Relaxed crystal structures

NaLiC12 (P6/mmm), relaxed in r2SCAN:
{"group": "P6/mmm", "cell": {"a": 4.311, "c": 8.128}, "sites": [["Li", "1a", 0, 0, 0], ["Na", "1b", 0, 0, 0.5], ["C", "12n", 0.3336, 0, 0.2253]]}

LiBaC12 (P6/mmm), relaxed in r2SCAN:
{"group": "P6/mmm", "cell": {"a": 4.308, "c": 9.072}, "sites": [["Li", "1a", 0, 0, 0], ["Ba", "1b", 0, 0, 0.5], ["C", "12n", 0.3333, 0, 0.2064]]}

NaLi2C12 (P6/mmm), relaxed in r2SCAN:
{"group": "P6/mmm", "cell": {"a": 4.345, "c": 8.035}, "sites": [["Li", "2c", "1/3", "2/3", 0], ["Na", "1b", 0, 0, 0.5], ["C", "12n", 0.3333, 0, 0.2233]]}

KLiC12 (P6/mmm), relaxed in r2SCAN:
{"group": "P6/mmm", "cell": {"a": 4.306, "c": 8.928}, "sites": [["Li", "1a", 0, 0, 0], ["K", "1b", 0, 0, 0.5], ["C", "12n", 0.3334, 0, 0.2067]]}

NaLiC12 (Pmmm), relaxed in r2SCAN:
{"group": "Pmmm", "cell": {"a": 4.172, "b": 4.312, "c": 7.466}, "sites": [["Na", "1a", 0, 0, 0], ["Li", "1g", 0, 0.5, 0.5], ["C", "2o", 0.5, 0.334, 0], ["C", "2p", 0.5, 0.1666, 0.5], ["C", "4v", 0.5, 0.1671, 0.167], ["C", "4v", 0.5, 0.3334, 0.3333]]}

NaLiC12 (Immm), relaxed in r2SCAN:
{"group": "Immm", "cell": {"a": 4.307, "b": 7.453, "c": 8.226}, "sites": [["Na", "2a", 0, 0, 0], ["Li", "2c", 0.5, 0.5, 0], ["C", "8m", 0.3334, 0, 0.2639], ["C", "16o", 0.167, 0.1671, 0.2584]]}

NaLiC12 (P-6m2), relaxed in r2SCAN:
{"group": "P-6m2", "cell": {"a": 4.31, "c": 8.133}, "sites": [["Li", "1a", 0, 0, 0], ["Na", "1d", "1/3", "2/3", 0.5], ["C", "12o", 0.3335, 0.0001, 0.2253]]}

Li3MgB6C6 (P-31m), relaxed in r2SCAN:
{"group": "P-31m", "cell": {"a": 4.707, "c": 7.215}, "sites": [["Li", "1a", 0, 0, 0], ["Li", "2c", "1/3", "2/3", 0], ["Mg", "1b", 0, 0, 0.5], ["B", "6k", 0.3365, 0, 0.2446], ["C", "6k", 0.6692, 0, 0.2416]]}
